Relaxed structures from a DFT study of S substituting for Al at the Σ5 (210)[001] symmetric tilt grain boundary in CsCl-type NiAl

They can include metastable forms and reference structures, such as a clean host or a free molecule. Learned potentials proposed many of the starting structures, and made any amorphous part.

A periodic cell (Al87Ni88S), relaxed in r2SCAN with the first 24 atoms held:
176
Lattice="5.7275 6.4036 0 -5.7275 6.4036 0 0 0 28.8485" pbc="T T T"
Al -2.148 4.396 0.746
Al 0.716 4.396 0.746
Al 3.58 4.396 0.746
Al 0.716 10.8 0.746
Ni -3.58 6.177 1.605
Ni -0.716 6.177 1.605
Ni 2.148 6.177 1.605
Ni 5.012 6.177 1.605
Al 0.716 1.721 1.888
Al -2.148 8.125 1.888
Al 0.716 8.125 1.888
Al 3.58 8.125 1.888
Ni -2.148 4.043 27.233
Ni 0.716 4.044 27.233
Ni 3.58 4.043 27.233
Ni 0.716 10.447 27.233
Al -0.716 2.226 28.099
Al -3.58 8.63 28.099
Al -0.716 8.63 28.099
Al 2.148 8.63 28.099
Ni -5.012 6.721 28.502
Ni -2.148 6.721 28.502
Ni 0.716 6.721 28.502
Ni 3.58 6.721 28.502
Ni -0.716 3.613 2.642
Ni 2.148 3.615 2.637
Ni -0.716 10.019 2.638
Ni 2.149 10.016 2.642
Al -2.148 5.533 3.393
Al 0.717 5.537 3.389
Al 3.58 5.539 3.39
Al 0.715 11.941 3.39
Ni -0.716 1.115 3.922
Ni -3.578 7.517 3.92
Ni -0.719 7.517 3.921
Ni 2.147 7.518 3.921
Al -2.149 2.988 4.584
Al 0.719 2.988 4.579
Al -2.149 9.394 4.575
Al 0.712 9.392 4.579
Ni -3.592 4.877 5.271
Ni -0.705 4.877 5.272
Ni 2.15 4.886 5.271
Ni -0.721 11.29 5.271
Al -5.015 6.827 5.867
Al -2.149 6.814 5.865
Al 0.716 6.827 5.867
Al 3.578 6.836 5.872
Ni -0.707 2.337 6.494
Ni -3.576 8.724 6.478
Ni -0.723 8.725 6.478
Ni 2.136 8.74 6.495
Al 0.743 4.249 7.196
Al -2.149 4.261 7.169
Al 3.578 4.261 7.179
Al 0.686 10.653 7.196
Ni -3.602 6.174 7.797
Ni -0.698 6.174 7.797
Ni 2.144 6.215 7.803
Ni 5.012 6.215 7.803
Al 0.721 1.722 8.437
Al -2.151 8.065 8.393
Al 0.707 8.126 8.437
Al 3.578 8.14 8.433
Ni 2.207 3.616 9.149
Ni -0.725 3.668 9.095
Ni 2.153 10.071 9.094
Ni -0.785 10.016 9.15
Al -2.15 5.566 9.741
Al 0.715 5.565 9.739
Al 3.577 5.638 9.705
Al 0.712 11.968 9.739
Ni -0.722 1.073 10.384
Ni -3.588 7.463 10.352
Ni -0.711 7.462 10.351
Ni 2.149 7.477 10.384
Al -2.151 2.995 10.985
Al 0.666 2.993 10.966
Al 0.76 9.397 10.963
S -2.153 9.717 11.041
Ni -3.584 4.876 11.688
Ni -0.718 4.875 11.688
Ni 2.136 4.918 11.686
Ni -0.711 11.321 11.688
Al -2.15 6.786 12.308
Al -4.963 6.866 12.308
Al 0.661 6.865 12.308
Al 3.576 6.854 12.345
Ni -3.455 8.845 12.711
Ni -0.842 8.845 12.711
Ni -0.694 2.343 12.82
Ni 2.117 8.747 12.82
Al -2.151 4.128 13.671
Al 0.724 4.156 13.671
Al 0.702 10.561 13.674
Al 3.578 4.26 13.858
Ni -3.565 6.033 14.09
Ni -0.735 6.032 14.09
Ni 2.076 6.119 14.075
Ni 5.077 6.119 14.076
Al -3.583 8.404 15.103
Al -0.719 8.404 15.102
Al -0.721 2 15.18
Al 2.145 8.404 15.18
Ni -4.978 6.637 16.03
Ni -2.15 6.639 16.019
Ni 0.676 6.637 16.03
Ni 3.576 6.603 16.008
Al -3.573 4.673 16.321
Al -0.729 4.673 16.321
Al 2.118 4.692 16.327
Al -0.692 11.096 16.328
Ni 0.724 2.781 17.046
Ni -2.151 9.205 17.019
Ni 0.7 9.185 17.046
Ni -2.152 2.774 17.062
Al -0.716 0.856 17.799
Al -3.57 7.276 17.813
Al -0.731 7.277 17.813
Al 2.142 7.259 17.799
Ni -2.15 5.289 18.345
Ni 0.701 5.29 18.347
Ni 3.577 5.288 18.343
Ni 0.726 11.694 18.347
Al -0.718 3.405 18.995
Al 2.147 3.411 18.99
Al -0.72 9.815 18.991
Al 2.144 9.809 18.995
Ni 0.717 1.512 19.683
Ni -2.15 7.919 19.697
Ni 0.71 7.915 19.683
Ni 3.577 7.911 19.674
Al -3.579 5.973 20.296
Al -0.721 5.973 20.296
Al 2.144 5.973 20.29
Al 5.011 5.973 20.29
Ni -2.149 4.065 20.908
Ni 0.713 4.066 20.903
Ni 3.578 4.066 20.902
Ni 0.715 10.47 20.903
Al -0.719 2.132 21.59
Al -3.583 8.538 21.595
Al -0.716 8.539 21.596
Al 2.148 8.536 21.59
Ni -5.014 6.599 22.23
Ni -2.149 6.599 22.236
Ni 0.715 6.599 22.23
Ni 3.578 6.597 22.225
Al -3.582 4.677 22.853
Al -0.716 4.677 22.853
Al 2.147 4.677 22.852
Al -0.717 11.081 22.852
Ni -2.148 2.741 23.512
Ni 0.714 2.741 23.512
Ni -2.149 9.145 23.514
Ni 0.717 9.145 23.512
Al -0.718 0.836 24.158
Al -3.581 7.241 24.16
Al -0.715 7.241 24.16
Al 2.149 7.24 24.158
Ni -2.148 5.327 24.792
Ni 0.717 5.326 24.793
Ni 3.579 5.325 24.793
Ni 0.714 11.729 24.793
Al -0.716 3.396 25.393
Al 2.147 3.396 25.393
Al -0.716 9.8 25.393
Al 2.148 9.8 25.393
Ni 0.716 1.507 26.104
Ni -2.148 7.911 26.104
Ni 0.716 7.911 26.104
Ni 3.58 7.911 26.104
Al -3.58 5.968 26.726
Al -0.716 5.968 26.726
Al 2.148 5.968 26.726
Al 5.011 5.968 26.726

A slab (Al87Ni88S), relaxed in r2SCAN with the first 24 atoms held:
176
Lattice="5.7275 6.4036 0 -5.7275 6.4036 0 0 0 40.62" pbc="T T F"
Ni -2.148 4.039 18.481
Ni 0.717 4.04 18.481
Ni 3.581 4.039 18.481
Ni 0.717 10.443 18.481
Al -0.716 2.218 19.343
Al -3.579 8.622 19.343
Al -0.715 8.622 19.343
Al 2.149 8.622 19.343
Ni -5.011 6.712 19.749
Ni -2.147 6.712 19.749
Ni 0.717 6.712 19.749
Ni 3.58 6.712 19.749
Al -2.148 4.391 20.841
Al 0.717 4.391 20.841
Al 3.581 4.391 20.841
Al 0.717 10.795 20.841
Ni -3.579 6.17 21.699
Ni -0.716 6.17 21.699
Ni 2.149 6.17 21.699
Ni 5.013 6.17 21.699
Al 0.717 1.718 21.979
Al -2.147 8.121 21.979
Al 0.717 8.121 21.979
Al 3.58 8.121 21.979
Al -0.718 1.981 6.522
Al -3.612 8.397 6.553
Al 2.176 8.399 6.555
Ni -5.029 6.603 7.207
Ni -2.203 6.628 7.231
Ni 0.766 6.628 7.23
Ni 3.592 6.603 7.206
Al -3.579 4.702 7.61
Al -0.719 4.731 7.619
Al 2.142 4.7 7.608
Al -0.719 11.072 7.63
Ni -2.124 2.829 8.343
Ni 0.687 2.829 8.343
Ni -2.163 9.2 8.315
Ni 0.726 9.2 8.314
Al -0.718 7.285 8.962
Al -0.719 0.846 9.051
Al -3.603 7.247 9.051
Al 2.166 7.248 9.051
Ni -2.148 5.306 9.635
Ni 0.713 5.306 9.635
Ni 3.574 5.289 9.622
Ni 0.716 11.693 9.622
Al -0.719 9.793 10.246
Al -0.718 3.4 10.283
Al 2.147 3.392 10.255
Al 2.144 9.796 10.255
Ni -2.144 7.877 10.909
Ni 0.707 7.878 10.909
Ni 0.71 1.479 10.958
Ni 3.581 7.883 10.958
Al 5.01 5.948 11.555
Al -3.584 5.952 11.559
Al -0.717 5.955 11.552
Al 2.149 5.953 11.559
Ni -2.156 4.04 12.186
Ni 0.722 4.04 12.187
Ni 3.581 4.028 12.176
Ni 0.711 10.431 12.175
Al -3.573 8.509 12.842
Al -0.717 8.506 12.835
Al 2.139 8.509 12.841
Al -0.717 2.113 12.854
Ni -5.013 6.582 13.493
Ni -2.147 6.575 13.493
Ni 0.713 6.575 13.493
Ni 3.58 6.582 13.493
Al -3.584 4.661 14.112
Al -0.717 4.662 14.114
Al 2.151 4.662 14.112
Al -0.717 11.063 14.109
Ni -2.152 2.732 14.76
Ni 0.72 2.732 14.76
Ni -2.144 9.13 14.757
Ni 0.713 9.129 14.757
Al -0.716 0.831 15.415
Al -3.579 7.232 15.414
Al -0.716 7.229 15.413
Al 2.147 7.231 15.414
Ni -2.148 5.315 16.045
Ni 0.717 5.316 16.045
Ni 3.58 5.321 16.039
Ni 0.717 11.725 16.038
Al -0.715 3.387 16.643
Al 2.151 3.388 16.642
Al -0.715 9.792 16.642
Al 2.147 9.791 16.642
Ni 0.717 1.502 17.354
Ni -2.146 7.905 17.352
Ni 0.715 7.905 17.352
Ni 3.58 7.905 17.354
Al -3.579 5.963 17.975
Al -0.715 5.962 17.976
Al 2.149 5.963 17.975
Al 5.013 5.963 17.973
Ni -0.715 3.609 22.728
Ni 2.149 3.61 22.73
Ni -0.714 10.013 22.73
Ni 2.149 10.013 22.729
Al -2.147 5.535 23.486
Al 0.715 5.534 23.484
Al 3.58 5.535 23.482
Al 0.718 11.938 23.484
Ni -0.716 1.114 24.01
Ni -3.58 7.519 24.012
Ni -0.714 7.519 24.013
Ni 2.147 7.517 24.01
Al -2.148 2.99 24.672
Al 0.714 2.99 24.672
Al -2.148 9.393 24.671
Al 0.718 9.394 24.672
Ni -3.58 4.888 25.369
Ni -0.716 4.888 25.369
Ni 2.149 4.887 25.362
Ni -0.718 11.291 25.362
Al -5.014 6.83 25.957
Al -2.148 6.83 25.959
Al 0.717 6.83 25.957
Al 3.578 6.831 25.956
Ni -0.72 2.332 26.584
Ni -3.582 8.738 26.581
Ni -0.715 8.738 26.581
Ni 2.15 8.736 26.584
Al -2.149 4.254 27.273
Al 0.716 4.256 27.27
Al 3.578 4.256 27.269
Al 0.714 10.659 27.27
Ni -3.587 6.19 27.889
Ni -0.711 6.19 27.889
Ni 2.15 6.194 27.889
Ni 5.005 6.194 27.889
Al 0.708 1.713 28.516
Al -2.149 8.113 28.511
Al 0.72 8.117 28.516
Al 3.577 8.118 28.524
Ni -0.711 3.623 29.203
Ni 2.147 3.618 29.189
Ni -0.72 10.022 29.188
Ni 2.139 10.028 29.204
Al -2.15 5.541 29.79
Al 0.725 5.546 29.812
Al 3.577 5.551 29.811
Al 0.701 11.95 29.812
Ni -0.72 1.077 30.44
Ni -3.597 7.472 30.409
Ni -0.704 7.472 30.41
Ni 2.145 7.481 30.441
Al -2.151 2.992 31.125
Al 0.733 2.986 31.145
Al -2.152 9.385 31.119
Al 0.692 9.389 31.144
Ni -3.595 4.909 31.713
Ni -0.708 4.909 31.714
Ni 2.162 4.901 31.716
Ni -0.739 11.304 31.715
Al -2.152 6.832 32.241
Al -5.002 6.88 32.367
Al 0.699 6.88 32.37
Al 3.576 6.89 32.377
Ni -0.708 2.389 32.998
Ni 2.134 8.793 32.998
Ni -3.525 8.804 33.113
Ni -0.779 8.803 33.111
Al -2.151 4.255 33.697
Al 0.703 4.327 33.713
Al 3.576 4.397 33.73
Al 0.721 10.729 33.711
Ni -3.481 6.259 34.109
Ni -0.826 6.259 34.11
Ni 2.126 6.253 34.128
Ni 5.029 6.252 34.127
S -2.153 7.913 34.73

A slab (Al87Ni88S), relaxed in r2SCAN with the first 24 atoms held:
176
Lattice="5.7275 6.4036 0 -5.7275 6.4036 0 0 0 40.62" pbc="T T F"
Ni -2.148 4.039 18.481
Ni 0.717 4.04 18.481
Ni 3.581 4.039 18.481
Ni 0.717 10.443 18.481
Al -0.716 2.218 19.343
Al -3.579 8.622 19.343
Al -0.715 8.622 19.343
Al 2.149 8.622 19.343
Ni -5.011 6.712 19.749
Ni -2.147 6.712 19.749
Ni 0.717 6.712 19.749
Ni 3.58 6.712 19.749
Al -2.148 4.391 20.841
Al 0.717 4.391 20.841
Al 3.581 4.391 20.841
Al 0.717 10.795 20.841
Ni -3.579 6.17 21.699
Ni -0.716 6.17 21.699
Ni 2.149 6.17 21.699
Ni 5.013 6.17 21.699
Al 0.717 1.718 21.979
Al -2.147 8.121 21.979
Al 0.717 8.121 21.979
Al 3.58 8.121 21.979
Al -0.721 1.966 6.499
Al -3.585 8.369 6.499
Al -0.721 8.369 6.499
Al 2.143 8.369 6.499
Ni -5.017 6.617 7.209
Ni -2.153 6.617 7.209
Ni 0.711 6.617 7.209
Ni 3.574 6.618 7.209
Al -3.585 4.708 7.62
Al -0.721 4.708 7.62
Al 2.142 4.709 7.62
Al -0.721 11.112 7.62
Ni -2.153 2.815 8.291
Ni 0.711 2.815 8.291
Ni -2.154 9.219 8.291
Ni 0.71 9.219 8.291
Al -0.72 0.848 9.042
Al -3.584 7.252 9.042
Al -0.721 7.252 9.042
Al 2.143 7.252 9.042
Ni -2.152 5.291 9.627
Ni 0.712 5.291 9.627
Ni 3.576 5.291 9.627
Ni 0.712 11.694 9.627
Al -0.72 3.386 10.253
Al 2.144 3.386 10.253
Al -0.719 9.789 10.253
Al 2.144 9.789 10.252
Ni 0.712 1.475 10.948
Ni -2.151 7.879 10.948
Ni 0.712 7.879 10.948
Ni 3.576 7.879 10.948
Al -3.582 5.947 11.554
Al -0.719 5.947 11.554
Al 2.145 5.947 11.554
Al 5.009 5.947 11.554
Ni -2.15 4.029 12.176
Ni 0.714 4.029 12.176
Ni 3.578 4.03 12.176
Ni 0.714 10.433 12.176
Al -0.718 2.105 12.847
Al -3.582 8.509 12.847
Al -0.718 8.509 12.847
Al 2.146 8.509 12.847
Ni -5.013 6.575 13.492
Ni -2.149 6.575 13.492
Ni 0.715 6.575 13.492
Ni 3.579 6.575 13.492
Al -3.581 4.658 14.109
Al -0.717 4.658 14.109
Al 2.147 4.658 14.109
Al -0.717 11.062 14.109
Ni -2.148 2.73 14.76
Ni 0.715 2.729 14.76
Ni -2.148 9.133 14.759
Ni 0.716 9.133 14.76
Al -0.716 0.828 15.415
Al -3.58 7.232 15.414
Al -0.716 7.232 15.414
Al 2.148 7.232 15.414
Ni -2.148 5.319 16.038
Ni 0.716 5.319 16.037
Ni 3.58 5.319 16.038
Ni 0.716 11.722 16.038
Al -0.716 3.388 16.643
Al 2.148 3.388 16.643
Al -0.716 9.791 16.643
Al 2.148 9.792 16.643
Ni 0.716 1.502 17.354
Ni -2.148 7.905 17.354
Ni 0.716 7.905 17.354
Ni 3.58 7.906 17.355
Al -3.579 5.962 17.973
Al -0.715 5.962 17.973
Al 2.148 5.962 17.973
Al 5.012 5.962 17.974
Ni -0.715 3.609 22.731
Ni 2.15 3.61 22.73
Ni -0.714 10.014 22.73
Ni 2.149 10.012 22.731
Al -2.147 5.534 23.486
Al 0.716 5.534 23.484
Al 3.58 5.536 23.483
Al 0.718 11.938 23.485
Ni -0.715 1.114 24.009
Ni -3.579 7.52 24.011
Ni -0.716 7.52 24.011
Ni 2.146 7.518 24.009
Al -2.148 2.989 24.675
Al 0.718 2.99 24.673
Al -2.147 9.395 24.673
Al 0.714 9.394 24.673
Ni -3.581 4.886 25.371
Ni -0.715 4.885 25.371
Ni 2.15 4.891 25.364
Ni -0.719 11.294 25.364
Al -5.012 6.833 25.956
Al -2.148 6.829 25.955
Al 0.716 6.832 25.955
Al 3.579 6.835 25.957
Ni -0.712 2.335 26.585
Ni -3.577 8.735 26.587
Ni -0.72 8.734 26.587
Ni 2.142 8.74 26.585
Al -2.149 4.251 27.276
Al 0.722 4.254 27.271
Al 3.579 4.26 27.27
Al 0.708 10.658 27.271
Ni -3.582 6.181 27.878
Ni -0.716 6.181 27.878
Ni 2.143 6.203 27.888
Ni 5.014 6.203 27.887
Al 0.727 1.71 28.527
Al -2.149 8.104 28.52
Al 0.703 8.113 28.527
Al 3.578 8.122 28.515
Ni -0.705 3.63 29.2
Ni 2.156 3.616 29.196
Ni -0.728 10.02 29.196
Ni 2.134 10.034 29.201
Al 0.716 5.547 29.809
Al -2.149 5.56 29.818
Al 3.577 5.551 29.799
Al 0.711 11.951 29.807
Ni -0.713 1.075 30.419
Ni -3.57 7.457 30.424
Ni -0.729 7.457 30.424
Ni 2.141 7.479 30.419
Al -2.15 2.989 31.102
Al 0.729 2.99 31.128
Al -2.15 9.34 31.132
Al 0.698 9.393 31.128
Ni -3.574 4.919 31.7
Ni -0.727 4.92 31.703
Ni 2.173 4.888 31.703
Ni -0.746 11.292 31.701
Al -4.999 6.881 32.318
Al 0.698 6.882 32.319
Al 3.577 6.883 32.342
Ni -0.707 2.374 32.974
Ni 2.135 8.778 32.974
Ni -3.541 8.804 33.079
Ni -0.759 8.804 33.078
Al -2.15 4.225 33.649
Al 0.695 4.33 33.673
Al 3.578 4.375 33.721
Al 0.734 10.736 33.672
Ni -3.398 6.256 33.882
Ni -0.896 6.255 33.89
Ni 2.13 6.248 34.081
Ni 5.023 6.249 34.081
S -2.149 7.891 34.608

A slab (Al87Ni88S), relaxed in r2SCAN with the first 24 atoms held:
176
Lattice="5.7275 6.4036 0 -5.7275 6.4036 0 0 0 40.62" pbc="T T F"
Ni -2.148 4.039 18.481
Ni 0.717 4.04 18.481
Ni 3.581 4.039 18.481
Ni 0.717 10.443 18.481
Al -0.716 2.218 19.343
Al -3.579 8.622 19.343
Al -0.715 8.622 19.343
Al 2.149 8.622 19.343
Ni -5.011 6.712 19.749
Ni -2.147 6.712 19.749
Ni 0.717 6.712 19.749
Ni 3.58 6.712 19.749
Al -2.148 4.391 20.841
Al 0.717 4.391 20.841
Al 3.581 4.391 20.841
Al 0.717 10.795 20.841
Ni -3.579 6.17 21.699
Ni -0.716 6.17 21.699
Ni 2.149 6.17 21.699
Ni 5.013 6.17 21.699
Al 0.717 1.718 21.979
Al -2.147 8.121 21.979
Al 0.717 8.121 21.979
Al 3.58 8.121 21.979
S -1.708 8.457 5.983
Al -3.851 8.326 6.434
Al -0.814 1.953 6.484
Al 2.167 8.403 6.568
Ni -5.155 6.572 7.231
Ni 0.76 6.625 7.244
Ni 3.551 6.56 7.224
Ni -2.055 6.663 7.225
Al -3.588 4.739 7.617
Al -0.714 4.712 7.629
Al 2.101 4.684 7.649
Al -0.716 11.036 7.627
Ni -2.11 9.145 8.2
Ni -2.129 2.84 8.34
Ni 0.658 2.8 8.296
Ni 0.795 9.213 8.378
Al -3.625 7.237 8.995
Al -0.659 7.276 9.031
Al 2.166 7.249 9.074
Al 4.962 7.253 9.072
Ni -2.14 5.346 9.591
Ni 3.558 5.258 9.606
Ni 0.685 11.7 9.64
Ni 0.727 5.294 9.658
Al 2.15 3.361 10.215
Al -0.731 9.78 10.232
Al -0.72 3.404 10.275
Al 2.165 9.824 10.274
Ni 0.704 1.47 10.938
Ni -2.162 7.865 10.885
Ni 0.734 7.902 10.95
Ni 3.578 7.904 10.993
Al -3.587 5.95 11.549
Al 4.994 5.947 11.556
Al -0.712 5.959 11.555
Al 2.155 5.951 11.562
Ni 0.729 4.03 12.17
Ni 3.57 4.02 12.155
Ni -2.145 4.054 12.187
Ni 0.7 10.432 12.175
Al -3.576 8.501 12.831
Al -0.731 8.505 12.831
Al -0.709 2.117 12.859
Al 2.146 8.524 12.863
Ni -5.015 6.573 13.488
Ni -2.15 6.565 13.484
Ni 0.715 6.586 13.492
Ni 3.581 6.587 13.498
Al -3.584 4.659 14.113
Al -0.709 4.661 14.113
Al 2.149 4.661 14.106
Al -0.724 11.06 14.105
Ni -2.145 2.729 14.776
Ni 0.727 2.73 14.759
Ni -2.151 9.125 14.751
Ni 0.705 9.133 14.76
Al -0.711 0.83 15.417
Al -3.577 7.226 15.411
Al -0.722 7.227 15.411
Al 2.145 7.234 15.416
Ni -2.147 5.309 16.045
Ni 0.719 5.32 16.044
Ni 3.58 5.324 16.033
Ni 0.713 11.72 16.038
Al -0.71 3.388 16.645
Al 2.152 3.389 16.642
Al -0.72 9.791 16.642
Al 2.145 9.79 16.644
Ni 0.72 1.501 17.352
Ni -2.148 7.905 17.354
Ni 0.712 7.904 17.351
Ni 3.581 7.906 17.355
Al -3.579 5.961 17.974
Al -0.716 5.961 17.975
Al 2.15 5.963 17.975
Al 5.012 5.963 17.973
Ni -0.715 3.609 22.73
Ni 2.149 3.609 22.73
Ni -0.715 10.013 22.73
Ni 2.149 10.013 22.73
Al -2.147 5.535 23.484
Al 0.717 5.535 23.484
Al 3.581 5.535 23.484
Al 0.717 11.939 23.484
Ni -0.716 1.115 24.012
Ni -3.579 7.519 24.012
Ni -0.716 7.519 24.012
Ni 2.148 7.518 24.012
Al -2.148 2.99 24.673
Al 0.716 2.99 24.673
Al -2.147 9.394 24.673
Al 0.716 9.394 24.673
Ni -3.58 4.889 25.365
Ni -0.716 4.889 25.365
Ni 2.148 4.889 25.365
Ni -0.716 11.292 25.366
Al -5.012 6.832 25.958
Al -2.148 6.832 25.958
Al 0.715 6.832 25.958
Al 3.579 6.832 25.958
Ni -0.717 2.335 26.587
Ni -3.58 8.738 26.587
Ni -0.717 8.738 26.587
Ni 2.147 8.738 26.587
Al -2.149 4.258 27.27
Al 0.715 4.258 27.27
Al 3.579 4.258 27.27
Al 0.715 10.661 27.27
Ni -3.581 6.196 27.889
Ni -0.717 6.196 27.889
Ni 2.146 6.196 27.889
Ni 5.01 6.196 27.89
Al 0.715 1.711 28.523
Al -2.149 8.115 28.523
Al 0.715 8.115 28.523
Al 3.578 8.115 28.523
Ni -0.718 3.621 29.193
Ni 2.146 3.621 29.193
Ni -0.718 10.025 29.193
Ni 2.146 10.025 29.193
Al -2.15 5.549 29.807
Al 0.714 5.549 29.807
Al 3.578 5.549 29.807
Al 0.714 11.953 29.807
Ni -0.718 1.063 30.437
Ni -3.582 7.467 30.437
Ni -0.718 7.467 30.437
Ni 2.146 7.467 30.437
Al -2.15 2.99 31.123
Al 0.713 2.99 31.123
Al -2.151 9.394 31.123
Al 0.713 9.394 31.123
Ni -3.583 4.917 31.706
Ni -0.719 4.917 31.706
Ni 2.145 4.917 31.706
Ni -0.719 11.32 31.706
Al -5.014 6.879 32.379
Al -2.151 6.879 32.379
Al 0.713 6.879 32.379
Al 3.577 6.879 32.379
Ni -0.719 2.391 32.997
Ni -3.582 8.795 32.997
Ni -0.719 8.795 32.997
Ni 2.145 8.795 32.997
Al -2.15 4.278 33.718
Al 0.713 4.278 33.718
Al 3.577 4.278 33.718
Al 0.713 10.682 33.718
Ni -3.582 6.191 34.122
Ni -0.719 6.191 34.122
Ni 2.145 6.191 34.122
Ni 5.009 6.191 34.122
